Relaxed structures from a DFT study of Co on Al's site in AlAs (F-43m)

They can include metastable forms and reference structures, such as a clean host or a free molecule. Learned potentials proposed many of the starting structures, and made any amorphous part.

A periodic cell (Al255As256Co, charge -1, net moment 3 μB), relaxed in r2SCAN:
512
Lattice="0 0 -22.7147 0 -22.7147 0 -22.7147 0 0" pbc="T T T"
Al -2.818 -19.897 -22.691
Al -17.039 -5.676 -22.712
Al -19.898 -2.817 -22.691
As -18.467 -21.296 -21.297
As -12.779 -21.295 -21.296
As -7.095 -21.295 -21.296
As -1.392 -21.323 -21.324
As -21.297 -18.466 -21.297
As -15.619 -18.457 -21.295
As -9.938 -18.456 -21.296
As -4.26 -18.455 -21.299
As -18.458 -15.618 -21.295
As -12.778 -15.617 -21.295
As -7.1 -15.615 -21.296
As -1.419 -15.62 -21.296
As -21.296 -12.778 -21.295
As -15.617 -12.777 -21.295
As -9.938 -12.776 -21.295
As -4.259 -12.777 -21.296
As -18.457 -9.937 -21.296
As -12.777 -9.938 -21.295
As -7.098 -9.937 -21.295
As -1.42 -9.936 -21.296
As -21.296 -7.094 -21.296
As -15.616 -7.099 -21.296
As -9.938 -7.097 -21.295
As -4.258 -7.095 -21.295
As -18.456 -4.259 -21.299
As -12.778 -4.258 -21.296
As -7.097 -4.257 -21.295
As -1.419 -4.248 -21.297
As -21.324 -1.391 -21.324
As -15.621 -1.419 -21.296
As -9.937 -1.419 -21.296
As -4.249 -1.418 -21.297
Al -2.818 -22.689 -19.898
Al -17.047 -19.883 -19.883
Al -11.358 -19.876 -19.877
Al -5.673 -19.875 -19.876
Al -0.025 -19.897 -19.898
Al -19.884 -17.046 -19.883
Al -14.2 -17.038 -19.877
Al -8.518 -17.036 -19.876
Al -2.84 -17.042 -19.876
Al -17.039 -14.199 -19.877
Al -11.358 -14.197 -19.876
Al -5.678 -14.197 -19.876
Al -0.002 -14.201 -19.877
Al -19.877 -11.357 -19.876
Al -14.198 -11.357 -19.876
Al -8.518 -11.357 -19.876
Al -2.839 -11.357 -19.877
Al -17.037 -8.517 -19.876
Al -11.357 -8.517 -19.876
Al -5.677 -8.515 -19.878
Al 0.001 -8.513 -19.877
Al -19.876 -5.672 -19.876
Al -14.198 -5.678 -19.876
Al -8.516 -5.676 -19.877
Al -2.832 -5.668 -19.883
Al -22.69 -2.817 -19.898
Al -17.043 -2.839 -19.876
Al -11.358 -2.838 -19.877
Al -5.669 -2.831 -19.884
Al -19.898 -0.024 -19.898
Al -14.202 -0.001 -19.878
Al -8.514 0.002 -19.878
As -21.297 -21.296 -18.467
As -15.619 -21.294 -18.457
As -9.938 -21.295 -18.457
As -4.26 -21.297 -18.456
As -18.458 -18.458 -18.458
As -12.778 -18.456 -18.456
As -7.099 -18.455 -18.456
As -1.417 -18.455 -18.456
As -21.295 -15.618 -18.457
As -15.618 -15.617 -18.456
As -9.938 -15.616 -18.456
As -4.259 -15.616 -18.456
As -18.457 -12.777 -18.456
As -12.778 -12.777 -18.456
As -7.099 -12.776 -18.456
As -1.42 -12.777 -18.457
As -21.296 -9.936 -18.457
As -15.617 -9.938 -18.456
As -9.938 -9.937 -18.456
As -4.259 -9.937 -18.456
As -18.456 -7.098 -18.456
As -12.777 -7.098 -18.456
As -7.098 -7.097 -18.456
As -1.421 -7.096 -18.457
As -21.299 -4.259 -18.456
As -15.617 -4.259 -18.456
As -9.938 -4.258 -18.456
As -4.258 -4.256 -18.458
As -18.456 -1.416 -18.457
As -12.778 -1.419 -18.457
As -7.097 -1.419 -18.458
As -1.419 -1.418 -18.467
Al 0 0 -17.051
Al -5.677 -22.712 -17.039
Al -19.884 -19.883 -17.047
Al -14.2 -19.877 -17.039
Al -8.518 -19.875 -17.037
Al -2.84 -19.875 -17.043
Al -17.041 -17.04 -17.04
Al -11.359 -17.037 -17.037
Al -5.679 -17.036 -17.037
Al -0.003 -17.038 -17.039
Al -19.878 -14.199 -17.039
Al -14.199 -14.198 -17.037
Al -8.518 -14.197 -17.037
Al -2.84 -14.197 -17.037
Al -17.037 -11.358 -17.037
Al -11.358 -11.357 -17.037
Al -5.678 -11.356 -17.037
Al -0.001 -11.357 -17.038
Al -19.876 -8.517 -17.037
Al -14.197 -8.517 -17.036
Al -8.517 -8.516 -17.037
Al -2.838 -8.515 -17.039
Al -17.037 -5.678 -17.037
Al -11.357 -5.677 -17.037
Al -5.675 -5.674 -17.04
Al 0.002 -5.676 -17.039
Al -19.876 -2.839 -17.043
Al -14.198 -2.839 -17.037
Al -8.516 -2.837 -17.039
Al -2.832 -2.831 -17.047
Al -17.039 -0.002 -17.039
Al -11.358 0 -17.038
As -18.457 -21.294 -15.619
As -12.778 -21.295 -15.617
As -7.1 -21.295 -15.616
As -1.419 -21.295 -15.621
As -21.295 -18.457 -15.619
As -15.618 -18.456 -15.617
As -9.939 -18.455 -15.617
As -4.259 -18.455 -15.617
As -18.457 -15.617 -15.617
As -12.778 -15.616 -15.617
As -7.099 -15.616 -15.617
As -1.42 -15.615 -15.616
As -21.295 -12.777 -15.617
As -15.617 -12.777 -15.616
As -9.938 -12.776 -15.617
As -4.259 -12.776 -15.617
As -18.456 -9.937 -15.616
As -12.777 -9.937 -15.616
As -7.098 -9.937 -15.617
As -1.42 -9.937 -15.617
As -21.296 -7.099 -15.616
As -15.617 -7.098 -15.616
As -9.937 -7.097 -15.617
As -4.259 -7.097 -15.618
As -18.456 -4.258 -15.617
As -12.777 -4.259 -15.617
As -7.098 -4.258 -15.618
As -1.421 -4.257 -15.619
As -21.296 -1.418 -15.621
As -15.616 -1.419 -15.616
As -9.938 -1.419 -15.618
As -4.258 -1.42 -15.619
Al -17.039 -19.877 -14.2
Al -11.358 -19.875 -14.198
Al -5.678 -19.875 -14.198
Al -0.002 -19.877 -14.202
Al -19.878 -17.038 -14.199
Al -14.199 -17.037 -14.198
Al -8.518 -17.036 -14.197
Al -2.84 -17.037 -14.198
Al -17.038 -14.198 -14.198
Al -11.358 -14.197 -14.197
Al -5.679 -14.197 -14.198
Al -0.001 -14.197 -14.197
Al -19.876 -11.357 -14.197
Al -14.198 -11.357 -14.197
Al -8.518 -11.357 -14.197
Al -2.839 -11.357 -14.198
Al -17.037 -8.517 -14.197
Al -11.357 -8.517 -14.197
Al -5.678 -8.516 -14.198
Al 0 -8.517 -14.197
Al -19.876 -5.678 -14.198
Al -14.197 -5.678 -14.197
Al -8.517 -5.677 -14.198
Al -2.838 -5.676 -14.2
Al -17.037 -2.839 -14.198
Al -11.357 -2.838 -14.198
Al -5.677 -2.837 -14.2
Al 0.001 -2.837 -14.202
Al -19.878 -0.001 -14.202
Al -14.198 0 -14.197
Al -8.518 0.001 -14.198
Al -2.838 0.001 -14.202
As -21.296 -21.295 -12.779
As -15.618 -21.294 -12.778
As -9.939 -21.294 -12.777
As -4.259 -21.295 -12.779
As -18.457 -18.456 -12.778
As -12.778 -18.455 -12.778
As -7.099 -18.455 -12.778
As -1.42 -18.456 -12.778
As -21.295 -15.617 -12.777
As -15.617 -15.616 -12.777
As -9.938 -15.616 -12.777
As -4.259 -15.616 -12.777
As -18.456 -12.777 -12.777
As -12.778 -12.776 -12.777
As -7.099 -12.776 -12.778
As -1.42 -12.776 -12.777
As -21.295 -9.938 -12.777
As -15.617 -9.937 -12.777
As -9.938 -9.937 -12.777
As -4.259 -9.937 -12.778
As -18.456 -7.098 -12.777
As -12.777 -7.098 -12.777
As -7.098 -7.097 -12.778
As -1.42 -7.097 -12.778
As -21.296 -4.258 -12.778
As -15.617 -4.258 -12.777
As -9.938 -4.258 -12.778
As -4.259 -4.258 -12.778
As -18.457 -1.419 -12.778
As -12.777 -1.419 -12.777
As -7.098 -1.419 -12.778
As -1.42 -1.419 -12.779
Al -19.877 -19.876 -11.358
Al -14.198 -19.875 -11.358
Al -8.518 -19.875 -11.358
Al -2.839 -19.876 -11.358
Al -17.038 -17.036 -11.358
Al -11.358 -17.036 -11.358
Al -5.679 -17.036 -11.358
Al -0.001 -17.037 -11.358
Al -19.876 -14.197 -11.358
Al -14.198 -14.197 -11.358
Al -8.518 -14.197 -11.358
Al -2.839 -14.197 -11.357
Al -17.037 -11.357 -11.357
Al -11.358 -11.357 -11.357
Al -5.679 -11.357 -11.358
Al 0 -11.357 -11.357
Al -19.876 -8.517 -11.357
Al -14.198 -8.517 -11.357
Al -8.518 -8.517 -11.358
Al -2.839 -8.517 -11.358
Al -17.037 -5.677 -11.357
Al -11.358 -5.677 -11.357
Al -5.678 -5.677 -11.358
Al 0 -5.677 -11.358
Al -19.877 -2.838 -11.358
Al -14.198 -2.838 -11.357
Al -8.518 -2.838 -11.358
Al -2.839 -2.838 -11.358
Al -17.038 0 -11.358
Al -11.358 0.001 -11.358
Al -5.678 0 -11.358
Al -0.001 0 -11.358
As -18.457 -21.295 -9.937
As -12.778 -21.294 -9.938
As -7.099 -21.294 -9.938
As -1.42 -21.295 -9.937
As -21.296 -18.456 -9.937
As -15.617 -18.455 -9.938
As -9.938 -18.455 -9.938
As -4.259 -18.456 -9.938
As -18.456 -15.616 -9.938
As -12.778 -15.616 -9.938
As -7.099 -15.616 -9.938
As -1.42 -15.616 -9.938
As -21.295 -12.776 -9.938
As -15.617 -12.776 -9.938
As -9.938 -12.777 -9.938
As -4.259 -12.777 -9.938
As -18.456 -9.937 -9.937
As -12.777 -9.937 -9.938
As -7.099 -9.937 -9.938
As -1.42 -9.938 -9.938
As -21.296 -7.097 -9.938
As -15.617 -7.097 -9.937
As -9.938 -7.098 -9.938
As -4.259 -7.098 -9.938
As -18.457 -4.258 -9.938
As -12.778 -4.258 -9.938
As -7.099 -4.258 -9.938
As -1.42 -4.258 -9.938
As -21.296 -1.419 -9.937
As -15.618 -1.419 -9.938
As -9.939 -1.419 -9.939
As -4.259 -1.419 -9.938
Al -17.038 -19.875 -8.517
Al -11.358 -19.875 -8.518
Al -5.677 -19.877 -8.516
Al 0 -19.877 -8.514
Al -19.876 -17.037 -8.517
Al -14.198 -17.036 -8.518
Al -8.517 -17.037 -8.517
Al -2.838 -17.038 -8.516
Al -17.037 -14.197 -8.518
Al -11.358 -14.197 -8.518
Al -5.678 -14.198 -8.517
Al 0 -14.197 -8.518
Al -19.876 -11.357 -8.517
Al -14.198 -11.357 -8.517
Al -8.518 -11.357 -8.518
Al -2.839 -11.357 -8.518
Al -17.038 -8.516 -8.517
Al -11.358 -8.517 -8.518
Al -5.679 -8.517 -8.518
Al -0.001 -8.517 -8.518
Al -19.878 -5.676 -8.516
Al -14.198 -5.677 -8.517
Al -8.518 -5.678 -8.518
Al -2.84 -5.677 -8.517
Al -17.039 -2.837 -8.516
Al -11.358 -2.838 -8.518
Al -5.678 -2.839 -8.517
Al -0.002 -2.837 -8.514
Al -19.878 0.001 -8.514
Al -14.198 0.001 -8.518
Al -8.519 0 -8.518
Al -2.838 -0.001 -8.514
As -21.297 -21.296 -7.095
As -15.616 -21.295 -7.099
As -9.938 -21.295 -7.098
As -4.258 -21.294 -7.097
As -18.457 -18.456 -7.098
As -12.778 -18.455 -7.099
As -7.098 -18.456 -7.098
As -1.421 -18.457 -7.097
As -21.296 -15.615 -7.099
As -15.617 -15.616 -7.098
As -9.938 -15.616 -7.098
As -4.259 -15.617 -7.098
As -18.456 -12.776 -7.098
As -12.777 -12.776 -7.098
As -7.098 -12.777 -7.099
As -1.42 -12.777 -7.098
As -21.296 -9.937 -7.098
As -15.617 -9.937 -7.098
As -9.938 -9.937 -7.098
As -4.259 -9.937 -7.099
As -18.457 -7.097 -7.098
As -12.778 -7.098 -7.098
As -7.099 -7.098 -7.099
As -1.42 -7.099 -7.1
As -21.295 -4.257 -7.097
As -15.618 -4.258 -7.098
As -9.939 -4.258 -7.099
As -4.259 -4.258 -7.099
As -18.458 -1.42 -7.097
As -12.778 -1.419 -7.098
As -7.1 -1.419 -7.1
As -1.42 -1.419 -7.095
Al -17.04 -22.712 -5.676
Al -19.876 -19.875 -5.673
Al -14.199 -19.875 -5.678
Al -8.516 -19.877 -5.677
Al -2.832 -19.883 -5.669
Al -17.038 -17.037 -5.678
Al -11.358 -17.036 -5.678
Al -5.675 -17.039 -5.676
Al 0.002 -17.038 -5.676
Al -19.876 -14.198 -5.678
Al -14.198 -14.197 -5.678
Al -8.517 -14.198 -5.678
Al -2.838 -14.199 -5.676
Al -17.037 -11.357 -5.678
Al -11.358 -11.357 -5.678
Al -5.678 -11.357 -5.678
Al -0.001 -11.357 -5.677
Al -19.878 -8.515 -5.676
Al -14.198 -8.516 -5.677
Al -8.518 -8.517 -5.678
Al -2.84 -8.517 -5.678
Al -17.04 -5.675 -5.675
Al -11.358 -5.677 -5.678
Al -5.679 -5.677 -5.678
Al -0.003 -5.676 -5.676
Al -19.884 -2.831 -5.669
Al -14.2 -2.837 -5.676
Al -8.518 -2.839 -5.678
Al -2.84 -2.839 -5.673
Al -11.358 0.001 -5.678
Al -5.677 -0.002 -5.677
Al -0.001 0 -5.665
As -18.457 -21.298 -4.259
As -12.779 -21.295 -4.259
As -7.097 -21.294 -4.258
As -21.299 -18.456 -4.259
As -15.617 -18.456 -4.259
As -9.938 -18.456 -4.259
As -4.258 -18.457 -4.258
As -18.456 -15.616 -4.259
As -12.777 -15.616 -4.259
As -7.098 -15.617 -4.259
As -1.421 -15.618 -4.258
As -21.296 -12.777 -4.258
As -15.617 -12.777 -4.259
As -9.938 -12.777 -4.259
As -4.259 -12.777 -4.259
As -18.457 -9.937 -4.259
As -12.778 -9.937 -4.259
As -7.099 -9.937 -4.259
As -1.42 -9.937 -4.259
As -21.295 -7.096 -4.258
As -15.618 -7.097 -4.259
As -9.938 -7.098 -4.259
As -4.259 -7.098 -4.259
As -18.458 -4.257 -4.257
As -12.778 -4.258 -4.259
As -7.099 -4.258 -4.259
As -1.417 -4.258 -4.259
As -15.62 -1.42 -4.258
As -9.938 -1.419 -4.259
As -4.26 -1.416 -4.259
As -1.419 -21.296 -4.249
As -21.297 -1.418 -4.249
Al -19.898 -22.69 -2.818
Al -22.691 -19.897 -2.818
Al -17.043 -19.875 -2.84
Al -11.358 -19.876 -2.839
Al -5.669 -19.883 -2.832
Al -19.876 -17.042 -2.839
Al -14.199 -17.037 -2.839
Al -8.516 -17.038 -2.838
Al -2.832 -17.046 -2.832
Al -17.038 -14.198 -2.839
Al -11.358 -14.197 -2.839
Al -5.677 -14.199 -2.838
Al 0.001 -14.201 -2.838
Al -19.877 -11.357 -2.838
Al -14.198 -11.357 -2.839
Al -8.518 -11.357 -2.839
Al -2.839 -11.357 -2.838
Al -17.039 -8.515 -2.838
Al -11.358 -8.517 -2.839
Al -5.678 -8.516 -2.84
Al -0.002 -8.513 -2.838
Al -19.884 -5.668 -2.832
Al -14.2 -5.676 -2.838
Al -8.517 -5.677 -2.839
Al -2.84 -5.672 -2.84
Al -17.047 -2.832 -2.832
Al -11.358 -2.838 -2.839
Al -5.673 -2.839 -2.84
Al -0.025 -2.817 -2.818
Al -14.202 0.001 -2.838
Al -8.514 -0.001 -2.838
Al -2.818 -0.024 -2.818
As -21.324 -21.323 -1.392
As -15.621 -21.296 -1.419
As -9.937 -21.295 -1.42
As -4.249 -21.296 -1.419
As -18.457 -18.456 -1.417
As -12.778 -18.456 -1.42
As -7.097 -18.457 -1.421
As -1.419 -18.466 -1.419
As -21.296 -15.62 -1.419
As -15.616 -15.616 -1.419
As -9.938 -15.617 -1.42
As -4.258 -15.618 -1.421
As -18.457 -12.777 -1.419
As -12.777 -12.777 -1.42
As -7.098 -12.777 -1.42
As -1.42 -12.778 -1.419
As -21.296 -9.936 -1.42
As -15.617 -9.937 -1.42
As -9.938 -9.938 -1.42
As -4.259 -9.936 -1.42
As -18.458 -7.096 -1.421
As -12.778 -7.098 -1.42
As -7.1 -7.099 -1.42
As -1.419 -7.094 -1.419
As -15.619 -4.258 -1.421
As -9.938 -4.258 -1.42
As -4.259 -4.258 -1.417
As -21.297 -4.248 -1.419
As -18.467 -1.418 -1.419
As -12.779 -1.419 -1.42
As -7.095 -1.418 -1.419
As -1.392 -1.39 -1.392
Al -19.898 -19.897 -0.025
Al -14.202 -19.877 -0.001
Al -8.514 -19.877 0.001
Al -0.001 -17.05 0
Al -17.04 -17.039 -0.003
Al -11.358 -17.037 0
Al -5.677 -17.038 0.002
Al -19.878 -14.201 -0.001
Al -14.198 -14.197 0
Al -8.518 -14.197 0
Al -2.838 -14.201 0.001
Al -17.038 -11.357 0
Al -11.358 -11.357 0
Al -5.678 -11.357 0
Al 0 -11.357 0
Al -19.878 -8.513 0.001
Al -14.197 -8.518 0
Al -8.518 -8.517 -0.001
Al -2.838 -8.513 -0.001
Al -11.358 -5.677 0
Al -5.676 -5.675 -0.003
Al 0 -5.664 0
Al -14.202 -2.837 0.001
Al -8.514 -2.837 -0.002
Al -2.818 -2.817 -0.025
Al -17.051 0 0
Al -11.358 0 -0.001
Al -5.665 0.001 -0.001
Co -0.001 0 0.001
